Relaxed crystal structures

Bi4Ta2O11 (P-1), relaxed in r2SCANh:
{"group": "P-1", "cell": {"a": 6.603, "b": 7.647, "c": 9.938, "alpha": 79.08, "beta": 89.32, "gamma": 89.86}, "sites": [["Bi", "2i", 0.0667, 0.0497, 0.316], ["Bi", "2i", 0.1054, 0.5465, 0.3309], ["Bi", "2i", 0.2472, 0.8739, 0.0242], ["Bi", "2i", 0.2666, 0.376, 0.0189], ["Ta", "2i", 0.4126, 0.2022, 0.6912], ["Ta", "2i", 0.4182, 0.7027, 0.6864], ["O", "2i", 0.0401, 0.0853, 0.1051], ["O", "2i", 0.0959, 0.6161, 0.1185], ["O", "2i", 0.1341, 0.2571, 0.6522], ["O", "2i", 0.1335, 0.6551, 0.677], ["O", "2i", 0.282, 0.2684, 0.2628], ["O", "2i", 0.2848, 0.8554, 0.2626], ["O", "2i", 0.3458, 0.9459, 0.7151], ["O", "2i", 0.3898, 0.1794, 0.8942], ["O", "2i", 0.415, 0.6311, 0.9017], ["O", "2i", 0.4852, 0.4541, 0.684], ["O", "2i", 0.492, 0.7831, 0.4995]]}

Bi2Te2O5(TeO3)2 (P21/c), relaxed in r2SCANh:
{"group": "P2_1/c", "cell": {"a": 7, "b": 8.006, "c": 19.589, "beta": 105.59}, "sites": [["Bi", "4e", 0.1402, 0.1182, 0.0775], ["Bi", "4e", 0.3491, 0.6102, 0.915], ["Te", "4e", 0.0361, 0.1656, 0.2541], ["Te", "4e", 0.1828, 0.6431, 0.0724], ["Te", "4e", 0.3407, 0.1198, 0.9261], ["Te", "4e", 0.4875, 0.0831, 0.7424], ["O", "4e", 0.0574, 0.6776, 0.9712], ["O", "4e", 0.063, 0.6476, 0.3441], ["O", "4e", 0.1007, 0.0702, 0.9581], ["O", "4e", 0.2067, 0.5202, 0.7663], ["O", "4e", 0.2086, 0.1541, 0.7489], ["O", "4e", 0.2461, 0.1698, 0.3926], ["O", "4e", 0.3201, 0.6552, 0.5837], ["O", "4e", 0.367, 0.5189, 0.0377], ["O", "4e", 0.386, 0.6036, 0.1885], ["O", "4e", 0.4622, 0.1733, 0.0213], ["O", "4e", 0.4782, 0.2217, 0.6652]]}

Li2Ta4O11 (R-3c), relaxed in r2SCANh:
{"group": "R-3c", "cell": {"a": 6.203, "c": 36.502}, "sites": [["Li", "12c", 0, 0, 0.1476], ["Ta", "6b", 0, 0, 0], ["Ta", "18e", 0.3588, 0, 0.25], ["O", "12c", 0, 0, 0.0933], ["O", "18e", 0.7556, 0, 0.25], ["O", "36f", 0.0576, 0.2873, 0.531]]}

Y2Te4O11 (C2/c), relaxed in r2SCANh:
{"group": "C2/c", "cell": {"a": 12.377, "b": 5.118, "c": 16.107, "beta": 105.52}, "sites": [["Y", "8f", 0.1187, 0.249, 0.0367], ["Te", "8f", 0.1206, 0.2198, 0.6982], ["Te", "8f", 0.1293, 0.2194, 0.3746], ["O", "4e", 0, 0.6554, 0.25], ["O", "8f", 0.0242, 0.0814, 0.5961], ["O", "8f", 0.0711, 0.3903, 0.4552], ["O", "8f", 0.1457, 0.4461, 0.1668], ["O", "8f", 0.2073, 0.0446, 0.9463], ["O", "8f", 0.2464, 0.0656, 0.6259]]}

Bi2Te2O5(TeO3)2 (C2/c), relaxed in r2SCANh:
{"group": "C2/c", "cell": {"a": 12.649, "b": 5.11, "c": 16.846, "beta": 103.88}, "sites": [["Bi", "8f", 0.1239, 0.2542, 0.0429], ["Te", "8f", 0.1171, 0.2241, 0.7008], ["Te", "8f", 0.1347, 0.2167, 0.3765], ["O", "4e", 0, 0.6413, 0.25], ["O", "8f", 0.0221, 0.0843, 0.6091], ["O", "8f", 0.0792, 0.3792, 0.4564], ["O", "8f", 0.1434, 0.4421, 0.1676], ["O", "8f", 0.211, 0.0506, 0.9436], ["O", "8f", 0.2428, 0.0698, 0.6252]]}

Ag2Ta4O11 (R-3c), relaxed in r2SCANh:
{"group": "R-3c", "cell": {"a": 6.2, "c": 36.871}, "sites": [["Ag", "12c", 0, 0, 0.1708], ["Ta", "6b", 0, 0, 0], ["Ta", "18e", 0.3637, 0, 0.25], ["O", "12c", 0, 0, 0.0932], ["O", "18e", 0.7516, 0, 0.25], ["O", "36f", 0.0346, 0.2765, 0.531]]}
